Relaxed surfaces of Li4Ba3Si8 (C2/m)

Miller indices refer to the conventional cell with roughly a = 16.9 Å, b = 6.0 Å, c = 6.2 Å, beta = 98.0°. A slab's termination, or an adsorbate's site, needn't be the most stable one. Unless it was free, the lattice is the bulk crystal's, which may come from another functional.

A (100) slab (6 Ba, 8 Li and 16 Si atoms), relaxed in r2SCAN+rVV10:
30
Lattice="5.9879 0 0 0 6.3018 0 0 0 31.5257" pbc="T T F"
Li 0 2.546 7.589
Ba 2.994 6.293 8.683
Si 1.799 3.103 9.139
Si 4.189 3.103 9.139
Si 0 4.755 9.26
Si 2.994 2.582 11.171
Ba 0 1.43 11.442
Li 1.44 4.581 11.512
Li 4.548 4.581 11.512
Si 2.994 0.276 11.961
Si 0 4.338 13.687
Si 1.718 6.09 13.949
Si 4.27 6.09 13.949
Ba 2.994 2.945 14.497
Li 0 1.728 15.12
Li 2.994 0.226 16.406
Ba 0 5.31 17.029
Si 1.276 2.166 17.577
Si 4.712 2.166 17.577
Si 2.994 3.918 17.839
Si 0 1.678 19.564
Li 1.554 3.674 20.014
Li 4.433 3.674 20.014
Ba 2.994 0.524 20.084
Si 0 5.674 20.355
Si 2.994 3.5 22.265
Si 1.195 5.152 22.387
Si 4.793 5.152 22.387
Ba 0 1.963 22.843
Li 2.994 5.709 23.937

A (11-2) slab (12 Ba, 16 Li and 32 Si atoms), relaxed in r2SCAN+rVV10:
60
Lattice="9.0457 0 0 -4.4761 12.7378 0 0 0 25.7534" pbc="T T F"
Si -1.63 12.711 7.829
Li 1.672 3.79 7.905
Li -0.615 10.176 7.986
Si 0.34 7.692 8.361
Si 2.546 8.465 8.411
Si 4.199 4.175 8.487
Ba 5.996 6.972 8.53
Ba 4.464 11.119 8.701
Li 0.798 12.556 8.831
Si 1.259 1.323 8.886
Ba 7.226 2.737 8.883
Si 3.604 1.895 9.131
Si -0.109 5.521 9.129
Li 2.447 6.037 9.296
Si 1.319 10.056 9.648
Si 4.705 4.794 10.768
Li 3.467 8.652 10.893
Si 0.213 0.575 11.022
Si 2.456 12.71 11.004
Si -3.049 9.145 11.275
Ba -1.181 11.911 11.255
Ba 1.699 3.469 11.416
Li 5.052 2.056 11.455
Li -1.656 4.864 11.464
Ba 0.109 7.682 11.735
Si 3.185 6.31 11.843
Si 5.515 6.856 11.942
Si 1.943 10.531 11.938
Si 7.767 2.118 12.165
Li 4.458 11.04 12.227
Li 0.881 0.816 13.526
Si -2.427 9.738 13.588
Si 3.397 1.325 13.815
Si -0.175 4.999 13.811
Si 2.155 5.546 13.91
Ba 5.231 4.174 14.018
Li -2.05 6.991 14.289
Ba 3.641 8.387 14.338
Li 0.288 9.8 14.298
Si -0.657 2.71 14.478
Ba 2.045 12.683 14.498
Si -3.919 11.281 14.731
Si -1.592 11.883 14.749
Li 1.873 3.204 14.86
Si 0.635 7.062 14.986
Si 4.02 1.8 16.105
Li 2.892 5.819 16.457
Si 5.448 6.335 16.624
Si 1.736 9.96 16.622
Ba -1.886 9.119 16.871
Si 4.081 10.532 16.867
Li 0.066 12.038 16.922
Ba 0.875 0.737 17.053
Ba -0.656 4.884 17.224
Si 2.794 3.391 17.343
Si 1.141 7.68 17.267
Si 5 4.164 17.393
Li 5.955 1.68 17.767
Li 3.668 8.065 17.848
Si 2.494 11.883 17.925

A (11-1) slab (9 Ba, 12 Li and 24 Si atoms), relaxed in r2SCAN+rVV10 with the first 15 atoms held:
45
Lattice="8.693 0 0 -2.6927 8.6356 0 0 0 27.9446" pbc="T T F"
Li 7.08 4.781 12.168
Si 4.491 3.6 12.306
Ba 6.853 1.185 12.614
Si -2.171 7.405 12.923
Li 3.933 6.224 13.06
Li 1.437 1.39 13.721
Si 3.952 1.852 13.888
Si 2.743 3.935 14.114
Si 0.289 3.71 14.205
Ba 0.983 7.117 14.245
Ba 5.905 4.678 15.253
Si -2.094 8.085 15.293
Si 4.145 7.861 15.383
Si 5.629 1.308 15.609
Li -0.549 1.77 15.776
Si -0.093 2.82 8.033
Li 2.347 4.363 8.069
Ba 2.437 0.705 8.195
Li -0.394 5.292 8.716
Si 1.711 6.782 8.933
Li 5.666 0.573 9.349
Si 8.202 1.082 9.537
Si 6.947 3.163 9.835
Si 4.474 2.96 9.86
Ba 5.1 6.341 10.001
Si -0.162 7.029 10.79
Ba 1.362 3.898 11.077
Si 2.177 7.328 11.195
Si 1.183 0.387 11.264
Li 3.648 1.021 11.48
Li 2.977 5.604 16.495
Si 0.295 4.355 16.615
Ba 2.726 2.076 16.835
Li -0.305 6.942 17.217
Si 2.329 8.187 17.169
Li 6.015 2.121 18.083
Si -0.182 2.613 18.355
Si 4.805 4.469 18.388
Si 7.145 4.558 18.396
Ba 5.478 7.846 18.719
Si 2.723 0.01 19.325
Si 5.084 0.09 19.506
Ba 1.581 5.354 19.621
Si 1.513 1.913 19.925
Li 4.09 2.457 20.1

A (112) slab (12 Ba, 16 Li and 32 Si atoms), relaxed in r2SCAN+rVV10:
60
Lattice="9.0457 0 0 -3.3579 13.1094 0 0 0 26.9868" pbc="T T F"
Si 7.339 0.188 8.708
Li 5.513 8.829 8.688
Li 0.281 8.929 8.681
Si 2.638 11.469 8.784
Ba 3.05 6.041 8.862
Si 2.904 9.261 9.26
Si 4.978 0.449 9.395
Ba 6.735 3.281 9.38
Si -0.393 6.3 9.416
Si 6.277 6.493 9.742
Ba 1.627 0.619 9.887
Si -1.797 10.4 9.875
Li 4.768 11.09 10.085
Si -1.338 8.175 10.714
Li 1.076 4.116 10.897
Si 3.677 3.403 10.965
Li 1.341 7.662 11.151
Li 6.955 0.497 11.358
Si 5.238 5.151 11.565
Ba 1.141 10.928 11.592
Si 4.41 1.178 11.757
Si -2.395 11.152 12.099
Si 2.935 5.513 12.214
Ba 4.77 8.331 12.155
Si -0.508 2.395 12.393
Si 4.326 11.508 12.622
Li 5.977 2.986 12.792
Ba -0.702 5.792 12.882
Si 0.183 0.173 13.166
Li -0.917 8.968 13.332
Li -0.553 12.66 13.654
Si 1.706 8.346 13.821
Ba 2.591 2.726 14.105
Li 4.957 5.533 14.195
Si 3.25 10.119 14.365
Si 2.397 6.124 14.594
Ba 6.164 0.188 14.832
Si 7.999 3.005 14.773
Si 0.925 10.475 14.888
Si 6.524 7.34 15.23
Si 5.696 3.367 15.422
Ba -2.61 10.7 15.394
Li 3.979 8.021 15.629
Li 0.547 0.857 15.836
Si 7.258 5.115 16.022
Li 0.813 4.403 16.09
Si 3.226 0.344 16.273
Li 2.809 10.538 16.902
Ba 0.261 7.9 17.1
Si 0.328 11.228 17.112
Si 4.657 2.025 17.244
Si 2.281 2.219 17.571
Ba 4.199 5.237 17.607
Si 5.956 8.069 17.592
Si 4.672 12.366 17.727
Ba 7.884 2.477 18.125
Si 4.938 10.159 18.202
Si 3.595 8.33 18.279
Li -1.75 12.699 18.306
Li 2.063 12.799 18.299

A (001) slab (12 Ba, 16 Li and 32 Si atoms), relaxed in r2SCAN+rVV10:
60
Lattice="9.0457 0 0 -3.9638 11.3008 0 0 0 28.3381" pbc="T T F"
Li 2.432 4.004 7.818
Ba 0.282 0.07 7.899
Si 0.126 3.16 8.865
Si -1.72 8.974 8.948
Li 1.516 10.046 9.017
Si 0.362 7.76 9.216
Si 1.046 5.427 9.255
Si 2.302 2.112 9.395
Si -0.761 11.159 9.357
Ba 5.629 2.191 9.793
Ba 3.758 7.431 9.763
Li -0.889 4.483 10.932
Li -1.815 7.227 10.917
Si 3.633 10.773 10.904
Li 0.15 1.614 11.026
Li -2.814 10.168 11.046
Si 5.629 5.154 11.227
Si 0.709 6.582 11.297
Si 2.73 0.978 11.454
Ba 2.482 4.07 12.208
Ba 0.523 9.684 12.243
Si 6.944 1.061 12.739
Si 4.1 9.15 12.74
Si 6.109 3.435 12.854
Si 4.921 6.782 12.86
Si -0.616 2.945 13.082
Si -2.6 8.612 13.065
Li 4.331 1.51 13.538
Li 2.306 7.161 13.572
Ba -1.095 5.961 14.114
Ba 0.93 0.327 14.225
Li 4.55 4.777 14.8
Li 2.612 10.428 14.766
Si 0.452 3.343 15.256
Si -1.528 8.977 15.273
Si 2.773 2.853 15.484
Si -0.004 10.807 15.478
Si 1.938 5.227 15.599
Si 0.817 8.439 15.598
Ba 6.399 2.218 16.13
Ba 4.395 7.905 16.095
Si 6.151 5.31 16.884
Si 4.209 11.007 17.041
Si 3.252 1.134 17.111
Li -0.315 4.673 17.312
Li -1.314 7.421 17.292
Li 0.724 1.805 17.406
Si 1.285 6.816 17.435
Li -2.313 10.362 17.421
Ba 3.252 4.097 18.545
Ba 1.16 10.158 18.575
Si 6.579 4.176 18.943
Si 5.679 6.429 18.981
Si 7.835 0.861 19.083
Si 4.556 9.828 19.122
Li 3.401 7.543 19.321
Si -2.408 8.615 19.39
Si -0.29 3.128 19.473
Ba -0.446 6.218 20.439
Li 6.449 2.284 20.52

A (31-1) slab (9 Ba, 12 Li and 24 Si atoms), relaxed in r2SCAN+rVV10 with the first 19 atoms held:
45
Lattice="8.693 0 0 1.8757 10.3469 0 0 0 26.172" pbc="T T F"
Ba 5.462 3.031 11.147
Li 2.869 9.75 11.109
Si 5.383 10.24 11.07
Si 1.953 7.034 11.462
Li 2.511 4.332 11.858
Li 8.057 6.015 12.075
Si 8.615 3.313 12.47
Li 7.7 0.597 12.824
Ba 5.107 7.316 12.785
Si 5.185 0.107 12.863
Si 2.031 8.631 13.341
Si 8.269 8.463 13.515
Ba 2.284 1.24 13.747
Si 6.868 4.364 13.979
Si 4.413 4.196 14.154
Si 8.076 2.373 14.632
Li 5.561 1.883 14.671
Ba 1.337 5.511 14.71
Si 6.522 9.514 15.025
Si 5.882 4.809 8.217
Li 6.468 2.133 8.264
Li 3.735 3.324 8.422
Si 3.983 0.763 8.902
Li 4.963 8.552 8.923
Ba 9.212 4.809 9.195
Si 2.597 7.633 9.295
Si 4.034 5.778 9.726
Si 6.366 6.248 9.932
Ba 8.39 9.127 10.064
Si 2.343 1.892 10.374
Si 8.557 1.76 10.538
Li 7.116 6.884 15.419
Li 3.735 8.497 15.478
Si 4.529 5.924 15.821
Li 3.359 3.061 16.483
Ba 9.579 9.795 16.488
Si 0.86 2.44 16.614
Si 2.216 0.514 16.835
Si 4.59 0.791 16.811
Ba 6.612 3.795 17.317
Si 8.673 6.685 17.645
Si 2.256 6.985 17.666
Si 3.722 5.219 17.94
Ba 5.586 8.13 18.141
Li 1.303 4.522 18.191

A (421) slab (15 Ba, 20 Li and 40 Si atoms), relaxed in r2SCAN+rVV10:
75
Lattice="11.5108 0 0 -5.2159 12.4532 0 0 0 25.7295" pbc="T T F"
Li -3.174 11.137 8.11
Li 2.789 4.017 8.189
Li -1.581 4.47 8.216
Si 2.779 7.152 8.231
Si 11.067 0.68 8.327
Ba 7.826 1.196 8.263
Si -1.599 7.039 8.293
Si 0.609 7.853 8.347
Si 0.399 2.786 8.372
Ba 4.925 9.743 8.438
Li 0.97 10.507 8.406
Ba 6.102 5.481 8.453
Si -0.846 12.441 8.466
Si 7.964 8.386 8.593
Si 4.762 2.245 8.855
Si 10.46 2.354 10.228
Si 2.049 8.569 10.205
Si 8.453 3.827 10.315
Si 2.548 10.952 10.528
Li 8.804 6.424 10.612
Si 6.638 7.947 10.641
Li 5.711 0.173 10.653
Ba 2.127 1.011 10.728
Si 6.287 2.714 10.693
Si 4.11 3.845 10.702
Ba 0.827 5.362 10.689
Li 3.964 6.701 10.687
Ba -1.143 9.441 10.658
Li 5.149 12.125 10.695
Si 7.05 10.276 11.116
Si 9.635 4.362 12.421
Si 1.271 10.825 12.646
Si -0.837 11.979 12.745
Ba 8.486 1.156 12.793
Li 4.937 2.037 12.825
Si 2.845 3.583 12.798
Li 0.025 2.384 12.857
Ba 6.433 5.136 12.865
Si -1.49 6.69 12.932
Li 1.33 7.888 12.872
Li 7.928 8.235 12.905
Ba 4.379 9.117 12.937
Si -3.024 10.747 12.985
Si 6.379 11.901 13.083
Si 3.23 5.91 13.309
Si 0.6 12.45 14.613
Li 8.902 3.572 15.042
Ba 0.528 4.91 15.041
Si 8.755 6.427 15.027
Si 6.579 7.559 15.037
Ba -0.772 9.261 15.002
Li 2.501 10.601 15.035
Ba 2.498 0.832 15.072
Si 6.228 2.325 15.088
Li 4.061 3.848 15.117
Li 7.155 10.099 15.077
Si 5.101 11.773 15.201
Si 4.412 6.445 15.414
Si -0.694 1.704 15.525
Si 2.406 7.918 15.502
Si 8.104 8.027 16.874
Si 4.902 1.886 17.137
Ba 7.94 0.529 17.292
Ba 6.763 4.791 17.276
Si -3.015 10.285 17.263
Li -4.831 12.219 17.324
Si 0.745 2.419 17.383
Si 2.953 3.233 17.437
Si 0.956 7.487 17.357
Si 1.798 9.593 17.402
Si 10.087 3.12 17.498
Li 2.936 5.802 17.514
Li -1.434 6.256 17.54
Ba 5.039 9.077 17.467
Li -0.688 11.589 17.62

A (31-2) slab (12 Ba, 16 Li and 32 Si atoms), relaxed in r2SCAN+rVV10 with the first 25 atoms held:
60
Lattice="10.5156 0 0 3.8504 11.7775 0 0 0 26.52" pbc="T T F"
Li 8.4 6.358 11.296
Si 7.15 4.07 11.666
Ba 8.11 0.82 11.806
Si 11.074 7.339 11.77
Li 12.911 9.436 11.765
Ba 3.956 2.774 12.127
Li 3.006 5.936 12.168
Si 4.842 8.032 12.163
Si 8.767 11.302 12.266
Li 7.516 9.014 12.637
Si 10.352 9.51 12.866
Si 1.031 1.323 13.074
Ba 10.438 4.359 13.26
Si 9.331 7.396 13.445
Si 3.86 10.985 13.654
Li 6.695 11.481 13.883
Si 5.445 9.194 14.254
Si 5.519 0.686 14.357
Li 7.356 2.782 14.352
Ba 6.405 5.944 14.393
Si 9.803 1.379 14.75
Ba 12.767 7.898 14.714
Li 11.816 11.06 14.755
Si 3.212 4.649 14.854
Li 1.961 2.361 15.224
Ba 7.469 5.705 8.234
Si 8.035 2.509 8.253
Si 7.235 0.349 8.509
Li 10.186 1.136 8.476
Li 4.665 1.159 9.057
Si 2.13 2.249 9.088
Li 4.027 4.045 9.234
Si 12.747 10.66 9.232
Ba 3.083 7.493 9.26
Ba 9.632 9.417 9.572
Si 10.502 6.159 9.707
Si 6.344 2.932 9.755
Li 9.361 3.831 10.053
Si 1.585 4.374 10.279
Si 6.484 7.912 10.329
Ba 5.459 10.971 10.601
Si 11.122 2.256 10.848
Si 5.578 5.79 11.02
Si 4.767 2.973 15.563
Si 9.825 6.46 15.706
Ba 8.693 9.522 15.893
Si 3.903 0.858 16.117
Si 8.762 4.386 16.219
Li 11.672 4.716 16.714
Si 10.232 2.538 16.795
Si 4.065 5.411 16.819
Ba 4.649 11.277 17.025
Si 11.86 9.938 17.224
Ba 7.148 1.308 17.345
Li 6.406 4.688 17.409
Si 8.234 6.483 17.432
Li 5.389 7.506 17.514
Si 2.452 6.478 18.009
Li 10.705 7.605 18.071
Si 3.027 8.699 18.099
